Relaxed structures: GaSb/Hg0.125Cd0.3125Mg0.5625Se on GaSb(110)

Each layer is strained to the substrate's lattice, and an alloy is one quasirandom cell.

Bulk Hg0.125Cd0.3125Mg0.5625Se, strained in its (110) plane (5 Cd, 2 Hg, 9 Mg and 16 Se atoms), relaxed in r2SCAN+rVV10:
32
Lattice="8.6394 0 0 0 12.218 0 0 0 8.3874" pbc="T T T"
Se 2.242 4.572 1
Se 6.414 4.631 1.039
Hg 0.026 6.089 1.02
Mg 4.307 6.144 1.035
Se 2.22 10.664 1.048
Se 6.421 10.712 0.978
Cd 0.012 12.166 1.019
Mg 4.306 12.195 1.036
Cd 6.459 3.019 3.144
Se 4.321 1.432 3.152
Se 8.637 1.495 3.18
Cd 2.178 3.023 3.157
Se 4.225 7.608 3.156
Se 0.058 7.707 3.157
Hg 6.436 9.15 3.164
Mg 2.175 9.197 3.161
Se 6.43 4.647 5.24
Se 2.163 10.716 5.249
Mg 0.004 12.18 5.246
Se 2.228 4.595 5.299
Cd 0.023 6.086 5.259
Mg 4.316 6.132 5.266
Se 6.474 10.757 5.326
Mg 4.314 12.182 5.265
Se 0.055 1.549 7.28
Se 4.265 1.489 7.34
Mg 2.183 3.023 7.335
Cd 6.464 3.003 7.328
Se 4.309 7.672 7.337
Se 0.01 7.773 7.315
Mg 6.452 9.134 7.334
Mg 2.186 9.181 7.333

A superlattice of the two layers (10 Cd, 32 Ga, 4 Hg, 18 Mg, 32 Sb and 32 Se atoms), relaxed in r2SCAN:
128
Lattice="8.6394 0 0 0 12.218 0 0 0 34.0537" pbc="T T T"
Sb 2.154 4.687 1.017
Sb 2.162 10.79 1.033
Sb 6.477 10.808 1.029
Ga 0.007 0.086 1.117
Ga 4.313 0.089 1.126
Sb 6.482 4.747 1.099
Ga 0.025 6.228 1.14
Ga 4.292 6.22 1.115
Sb 0.005 1.735 3.195
Sb 4.314 1.738 3.2
Ga 2.16 3.281 3.238
Sb 4.318 7.848 3.208
Sb 0.001 7.852 3.226
Ga 2.161 9.384 3.247
Ga 6.478 9.387 3.235
Ga 6.48 3.26 3.266
Ga 0 0.204 5.359
Ga 4.32 0.205 5.362
Sb 2.16 4.781 5.409
Sb 6.48 4.779 5.423
Ga 0 6.307 5.373
Ga 4.321 6.307 5.365
Sb 2.161 10.895 5.41
Sb 6.479 10.893 5.404
Sb 0.001 1.728 7.53
Sb 4.321 1.726 7.534
Sb 0.001 7.843 7.528
Sb 4.321 7.838 7.532
Ga 2.162 3.254 7.569
Ga 6.48 3.253 7.58
Ga 2.163 9.368 7.569
Ga 6.479 9.368 7.564
Ga 0.002 0.203 9.69
Ga 4.32 0.202 9.695
Sb 2.161 4.784 9.728
Sb 6.482 4.785 9.735
Ga 0.002 6.31 9.677
Ga 4.321 6.312 9.695
Sb 2.161 10.892 9.733
Sb 6.482 10.894 9.726
Sb 4.321 1.735 11.849
Sb 0.003 7.837 11.831
Sb 0.003 1.724 11.853
Ga 2.16 3.258 11.897
Ga 6.484 3.256 11.9
Sb 4.322 7.841 11.855
Ga 2.162 9.368 11.902
Ga 6.482 9.366 11.891
Ga 0.002 0.214 14.021
Ga 4.322 0.241 14.019
Ga 0.001 6.29 13.966
Ga 4.322 6.337 14.02
Sb 6.47 10.911 14.046
Sb 2.175 4.786 14.064
Sb 6.468 4.784 14.067
Sb 2.173 10.91 14.061
Sb 8.638 7.883 16.06
Ga 6.411 9.301 16.149
Sb 0.003 1.707 16.182
Ga 2.198 3.167 16.168
Ga 6.446 3.169 16.173
Ga 2.231 9.292 16.161
Sb 4.322 1.62 16.253
Sb 4.325 7.712 16.26
Hg 0.012 6.13 18.096
Se 2.19 4.442 18.306
Se 6.46 4.456 18.302
Se 2.195 10.518 18.342
Se 6.45 10.572 18.284
Cd 0.021 12.121 18.272
Mg 4.322 5.912 18.428
Mg 4.306 12.02 18.397
Cd 2.164 2.818 20.43
Cd 6.476 2.81 20.405
Mg 2.16 8.976 20.446
Se 4.319 1.245 20.504
Se 4.227 7.423 20.503
Se 0.065 7.501 20.468
Hg 6.464 8.932 20.457
Se 0.001 1.288 20.553
Se 6.42 4.457 22.498
Se 2.166 10.505 22.527
Se 2.222 4.401 22.577
Cd 0.018 5.898 22.566
Mg 4.304 5.93 22.591
Se 6.464 10.569 22.612
Mg 0.012 11.957 22.591
Mg 4.297 11.98 22.594
Se 0.049 1.355 24.597
Mg 2.167 2.832 24.606
Cd 6.453 2.815 24.585
Se 4.319 7.476 24.648
Se 0.006 7.584 24.625
Mg 6.454 8.946 24.608
Mg 2.19 8.965 24.6
Se 4.249 1.299 24.653
Se 2.244 4.387 26.65
Se 6.42 10.531 26.629
Se 6.417 4.437 26.695
Hg 0.025 5.909 26.723
Mg 4.313 5.944 26.721
Se 2.222 10.462 26.694
Cd 0.02 11.979 26.727
Mg 4.3 11.999 26.725
Se 4.323 1.224 28.847
Cd 2.186 2.823 28.786
Cd 6.463 2.814 28.789
Se 4.226 7.408 28.841
Mg 2.18 8.989 28.788
Hg 6.433 8.962 28.791
Se 0.006 1.293 28.9
Se 0.06 7.518 28.871
Se 2.219 4.398 30.926
Se 6.423 4.454 30.869
Mg 4.309 5.907 30.932
Se 2.162 10.514 30.86
Cd 0.01 5.883 30.963
Se 6.473 10.564 30.958
Mg 0.01 11.962 30.956
Mg 4.306 11.969 30.955
Mg 2.172 8.992 32.931
Se 0.031 1.355 32.999
Se 4.283 1.353 33.004
Mg 2.158 2.837 32.956
Se 4.314 7.51 32.99
Mg 6.466 8.972 32.961
Cd 6.476 2.93 33.068
Se 0.004 7.559 33.066
